Relaxed surfaces of Mg3Pt17Ga4 (I4/mmm)

Miller indices refer to the conventional cell with roughly a = 4.0 Å, c = 46.1 Å. A slab's termination, or an adsorbate's site, needn't be the most stable one. Unless it was free, the lattice is the bulk crystal's, which may come from another functional.

A (001) slab (4 Ga, 3 Mg and 17 Pt atoms), relaxed in r2SCAN:
24
Lattice="3.9636 0 0 0 3.9636 0 0 0 37.3103" pbc="T T F"
Ga 0 0 7.384
Pt 1.982 0 8.961
Pt 0 1.982 8.961
Mg 0 0 10.936
Pt 1.982 1.982 10.925
Pt 1.982 0 12.878
Pt 0 1.982 12.878
Ga 0 0 14.785
Pt 1.982 1.982 14.782
Pt 1.982 0 16.69
Pt 0 1.982 16.69
Mg 0 0 18.655
Pt 1.982 1.982 18.655
Pt 1.982 0 20.621
Pt 0 1.982 20.621
Ga 0 0 22.525
Pt 1.982 1.982 22.528
Pt 1.982 0 24.432
Pt 0 1.982 24.432
Mg 0 0 26.374
Pt 1.982 1.982 26.386
Pt 1.982 0 28.349
Pt 0 1.982 28.349
Ga 0 0 29.926

A (001) slab (4 Ga, 3 Mg and 17 Pt atoms), relaxed in r2SCAN with the first 12 atoms held:
24
Lattice="3.9636 0 0 0 3.9636 0 0 0 35.2253" pbc="T T F"
Pt 1.982 0 12.908
Pt 0 1.982 12.908
Pt 0 0 14.872
Mg 1.982 1.982 14.872
Pt 1.982 0 16.837
Pt 0 1.982 16.837
Pt 0 0 18.741
Ga 1.982 1.982 18.735
Pt 1.982 0 20.627
Pt 0 1.982 20.627
Pt 0 0 22.585
Mg 1.982 1.982 22.583
Mg 1.982 1.982 7.062
Pt 0 0 7.243
Pt 1.982 0 9.113
Pt 0 1.982 9.113
Pt 0 0 11.014
Ga 1.982 1.982 10.992
Pt 1.982 0 24.613
Pt 0 1.982 24.613
Ga 0 0 26.379
Ga 1.982 1.982 26.376
Pt 1.982 0 28.003
Pt 0 1.982 28.003

A (1 1 12) slab (20 Ga, 15 Mg and 85 Pt atoms), relaxed in r2SCAN:
120
Lattice="5.6053 0 0 2.8027 28.4547 0 0 0 23.5964" pbc="T T F"
Ga 2.803 27.874 6.901
Ga 5.605 27.888 6.858
Mg 5.605 4.034 7.008
Pt 1.423 1.562 7.072
Pt 4.183 1.562 7.072
Pt 2.803 3.964 7.185
Pt 1.407 6.45 7.296
Pt 4.199 6.45 7.296
Ga 2.803 8.792 7.279
Pt 5.605 8.788 7.3
Mg 5.605 13.586 7.289
Mg 5.605 23.115 7.297
Pt 4.194 25.711 7.261
Pt 7.016 25.711 7.261
Pt 1.436 11.154 7.357
Pt 4.169 11.154 7.357
Pt 2.803 13.57 7.448
Pt 2.803 23.178 7.4
Pt 4.207 16.033 7.544
Pt 7.004 16.033 7.544
Ga 2.803 18.375 7.487
Pt 5.605 18.39 7.481
Pt 4.157 20.745 7.502
Pt 7.053 20.745 7.502
Pt 5.605 2.316 9.308
Ga 5.605 26.146 9.34
Pt 4.201 28.304 9.301
Pt 7.009 28.304 9.301
Mg 2.803 2.312 9.352
Pt 1.388 4.715 9.439
Pt 4.217 4.715 9.439
Ga 5.605 7.094 9.442
Ga 2.803 26.135 9.357
Pt 2.803 7.072 9.571
Pt 1.4 9.462 9.556
Pt 4.205 9.462 9.556
Mg 2.803 11.896 9.587
Pt 5.605 11.909 9.584
Pt 4.216 14.314 9.691
Pt 6.995 14.314 9.691
Ga 5.605 16.717 9.681
Pt 4.203 19.053 9.728
Pt 7.007 19.053 9.728
Mg 2.803 21.493 9.715
Pt 5.605 21.497 9.736
Pt 4.209 23.965 9.691
Pt 7.001 23.965 9.691
Pt 2.803 16.676 9.813
Pt 4.199 26.625 11.545
Pt 7.011 26.625 11.545
Pt 2.803 0.638 11.604
Mg 5.605 0.636 11.601
Pt 1.382 3.03 11.616
Pt 4.223 3.03 11.616
Ga 2.803 5.418 11.667
Pt 5.605 5.426 11.676
Pt 1.386 7.828 11.746
Pt 4.219 7.828 11.746
Pt 2.803 10.235 11.798
Mg 5.605 10.235 11.798
Ga 2.803 24.462 11.811
Ga 5.605 24.463 11.786
Pt 1.386 12.642 11.85
Pt 4.219 12.642 11.85
Pt 5.605 15.045 11.92
Ga 2.803 15.053 11.93
Pt 4.223 17.441 11.98
Pt 6.988 17.441 11.98
Pt 2.803 19.832 11.993
Mg 5.605 19.835 11.995
Pt 4.209 22.3 12.052
Pt 7.002 22.3 12.052
Pt 2.803 3.794 13.783
Pt 1.402 1.418 13.869
Pt 4.203 1.418 13.869
Ga 5.605 3.754 13.915
Pt 1.39 6.156 13.906
Pt 4.216 6.156 13.906
Pt 4.199 24.96 13.905
Pt 7.012 24.96 13.905
Pt 2.803 27.428 13.861
Mg 5.605 27.432 13.881
Mg 2.803 8.574 14.01
Pt 5.605 8.562 14.013
Pt 1.4 11.009 14.04
Pt 4.205 11.009 14.04
Pt 2.803 13.399 14.026
Ga 5.605 13.377 14.155
Pt 4.217 15.756 14.158
Pt 6.993 15.756 14.158
Mg 2.803 18.159 14.244
Ga 5.605 22.79 14.239
Pt 5.605 18.155 14.289
Pt 4.207 20.622 14.296
Pt 7.004 20.622 14.296
Ga 2.803 22.78 14.256
Ga 2.803 2.095 16.11
Pt 5.605 2.08 16.116
Pt 1.398 4.437 16.053
Pt 4.207 4.437 16.053
Pt 2.803 6.9 16.148
Pt 4.251 28.18 16.094
Pt 6.96 28.18 16.094
Pt 1.436 9.316 16.239
Pt 4.169 9.316 16.239
Pt 5.605 25.747 16.197
Mg 5.605 6.885 16.308
Ga 2.803 11.678 16.317
Pt 5.605 11.682 16.297
Pt 1.407 14.021 16.3
Pt 4.199 14.021 16.3
Pt 4.214 23.214 16.336
Pt 6.997 23.214 16.336
Mg 2.803 25.81 16.299
Pt 2.803 16.506 16.411
Pt 4.183 18.908 16.524
Pt 7.028 18.908 16.524
Mg 5.605 16.437 16.589
Ga 2.803 21.038 16.739
Ga 5.605 21.051 16.696

A (118) slab (20 Ga, 15 Mg and 85 Pt atoms), relaxed in r2SCAN:
120
Lattice="5.6053 0 0 2.8027 25.5455 0 0 0 26.9259" pbc="T T F"
Pt 1.394 10.865 7.304
Pt 4.212 10.865 7.304
Mg 2.803 8.557 7.432
Pt 5.605 8.531 7.615
Pt 1.378 6.221 7.934
Pt 4.228 6.221 7.934
Ga 2.803 21.517 7.909
Pt 5.605 21.51 7.937
Ga 2.803 4.119 8.015
Ga 5.605 4.109 7.959
Ga 2.803 12.773 7.993
Pt 4.199 19.246 8.238
Pt 7.012 19.246 8.238
Mg 5.605 16.911 8.402
Pt 2.803 16.9 8.594
Pt 1.414 2.124 8.804
Pt 4.191 2.124 8.804
Pt 4.203 14.595 8.917
Pt 7.008 14.595 8.917
Mg 2.803 25.209 9.169
Pt 5.605 12.237 9.291
Pt 5.605 25.243 9.308
Pt 1.413 9.856 9.726
Pt 4.192 9.856 9.726
Pt 4.182 22.927 9.689
Pt 7.029 22.927 9.689
Pt 2.803 7.459 9.999
Mg 5.605 7.478 10.062
Pt 2.803 20.477 10.287
Ga 5.605 20.458 10.266
Pt 1.409 5.051 10.434
Pt 4.197 5.051 10.434
Pt 4.21 18.085 10.677
Pt 7.001 18.085 10.677
Ga 2.803 2.939 10.814
Ga 5.605 2.947 10.778
Mg 2.803 15.694 11.02
Pt 5.605 15.717 11.011
Pt 4.2 13.304 11.364
Pt 7.011 13.304 11.364
Pt 1.396 0.845 11.46
Pt 4.209 0.845 11.46
Ga 5.605 10.992 11.681
Pt 2.803 10.971 11.752
Pt 2.803 23.97 11.849
Mg 5.605 23.954 11.825
Pt 1.406 8.625 12.15
Pt 4.2 8.625 12.15
Pt 4.207 21.589 12.282
Pt 7.004 21.589 12.282
Mg 2.803 6.247 12.539
Pt 5.605 6.235 12.558
Ga 2.803 19.214 12.708
Pt 5.605 19.233 12.716
Pt 1.402 3.805 12.905
Pt 4.204 3.805 12.905
Pt 4.214 16.877 13.131
Pt 6.996 16.877 13.131
Ga 5.605 1.699 13.45
Ga 2.803 1.707 13.476
Pt 2.803 14.476 13.463
Mg 5.605 14.476 13.463
Pt 1.391 12.075 13.795
Pt 4.214 12.075 13.795
Pt 4.204 25.147 14.021
Pt 7.007 25.147 14.021
Ga 2.803 9.738 14.218
Pt 5.605 9.718 14.21
Mg 2.803 22.705 14.387
Pt 5.605 22.717 14.367
Pt 1.399 7.363 14.643
Pt 4.207 7.363 14.643
Pt 4.2 20.327 14.776
Pt 7.011 20.327 14.776
Pt 2.803 4.982 15.077
Mg 5.605 4.998 15.101
Pt 2.803 17.981 15.174
Ga 5.605 17.96 15.245
Pt 1.407 2.561 15.466
Pt 4.199 2.561 15.466
Pt 4.2 15.648 15.562
Pt 7.011 15.648 15.562
Pt 5.605 13.235 15.915
Mg 2.803 13.257 15.906
Ga 2.803 0.459 16.148
Ga 5.605 0.467 16.111
Pt 1.396 10.867 16.249
Pt 4.21 10.867 16.249
Pt 4.197 23.901 16.492
Pt 7.014 23.901 16.492
Pt 2.803 8.474 16.639
Ga 5.605 8.493 16.66
Pt 2.803 21.493 16.927
Mg 5.605 21.474 16.863
Pt 1.423 6.024 17.237
Pt 4.182 6.024 17.237
Pt 4.192 19.096 17.2
Pt 7.019 19.096 17.2
Pt 5.605 3.709 17.618
Pt 5.605 16.715 17.635
Mg 2.803 3.743 17.757
Pt 4.203 14.357 18.009
Pt 7.008 14.357 18.009
Pt 1.388 1.282 18.121
Pt 4.217 1.282 18.121
Pt 2.803 12.052 18.332
Mg 5.605 12.041 18.523
Pt 1.406 9.705 18.688
Pt 4.199 9.705 18.688
Ga 2.803 16.178 18.933
Ga 2.803 24.832 18.91
Ga 2.803 7.434 19.017
Pt 5.605 7.441 18.989
Pt 4.228 22.73 18.992
Pt 6.983 22.73 18.992
Ga 5.605 24.843 18.967
Pt 5.605 20.421 19.311
Mg 2.803 20.395 19.494
Pt 4.212 18.087 19.622
Pt 6.999 18.087 19.622

A (116) slab (16 Ga, 12 Mg and 68 Pt atoms), relaxed in r2SCAN:
96
Lattice="5.6053 0 0 0 24.4456 0 0 0 24.8762" pbc="T T F"
Ga 0 6.826 7.08
Ga 0 14.898 7.406
Pt 2.803 14.905 7.399
Pt 1.396 4.846 7.865
Pt 4.209 4.846 7.865
Pt 1.397 12.692 7.911
Pt 4.208 12.692 7.911
Pt 1.372 20.915 8.153
Pt 4.233 20.915 8.153
Mg 2.803 10.377 8.259
Pt 0 10.405 8.449
Mg 2.803 2.488 8.453
Mg 0 18.599 8.458
Pt 0 2.546 8.589
Pt 2.803 18.628 8.616
Pt 1.403 8.069 8.802
Pt 4.202 8.069 8.802
Pt 1.385 16.369 9.132
Pt 4.22 16.369 9.132
Pt 1.378 0.332 9.317
Pt 4.228 0.332 9.317
Ga 2.803 6.059 9.52
Ga 0 22.633 9.51
Ga 0 5.981 9.686
Ga 2.803 14.018 9.836
Pt 0 14.017 9.908
Pt 2.803 22.447 9.91
Pt 1.414 11.706 10.448
Pt 4.191 11.706 10.448
Pt 1.414 3.949 10.582
Pt 4.191 3.949 10.582
Pt 1.403 20.06 10.623
Pt 4.202 20.06 10.623
Pt 2.803 9.38 10.93
Mg 0 9.359 10.968
Pt 0 17.712 11.13
Mg 2.803 17.696 11.142
Mg 0 1.595 11.285
Pt 2.803 1.605 11.299
Pt 1.412 7.003 11.566
Pt 4.193 7.003 11.566
Pt 1.4 15.379 11.766
Pt 4.206 15.379 11.766
Pt 1.39 23.685 11.873
Pt 4.215 23.685 11.873
Ga 2.803 4.992 12.423
Ga 0 12.976 12.428
Pt 2.803 13.045 12.37
Ga 2.803 21.455 12.449
Ga 0 4.994 12.454
Pt 0 21.387 12.506
Pt 1.413 10.747 13.003
Pt 4.193 10.747 13.003
Pt 1.403 19.053 13.11
Pt 4.202 19.053 13.11
Pt 1.391 2.983 13.31
Pt 4.215 2.983 13.31
Pt 0 8.381 13.577
Mg 2.803 8.391 13.592
Mg 0 16.736 13.734
Pt 2.803 16.72 13.746
Pt 0 0.606 13.947
Mg 2.803 0.627 13.908
Pt 1.389 6.037 14.294
Pt 4.217 6.037 14.294
Pt 1.4 14.371 14.253
Pt 4.206 14.371 14.253
Pt 1.389 22.725 14.428
Pt 4.217 22.725 14.428
Pt 0 11.985 14.966
Ga 0 20.414 15.04
Pt 2.803 20.414 14.968
Ga 2.803 4.005 15.191
Ga 0 3.927 15.357
Ga 2.803 11.799 15.366
Pt 1.425 9.654 15.559
Pt 4.18 9.654 15.559
Pt 1.418 18.063 15.744
Pt 4.188 18.063 15.744
Pt 1.399 1.917 16.074
Pt 4.206 1.917 16.074
Pt 2.803 7.44 16.287
Pt 0 15.804 16.26
Mg 0 7.498 16.423
Mg 2.803 15.833 16.418
Pt 2.803 24.026 16.427
Mg 0 24.055 16.617
Pt 1.431 13.516 16.723
Pt 4.175 13.516 16.723
Pt 1.406 5.14 17.011
Pt 4.199 5.14 17.011
Pt 1.406 21.74 16.965
Pt 4.2 21.74 16.965
Pt 0 19.527 17.477
Ga 2.803 19.533 17.47
Ga 2.803 3.16 17.796
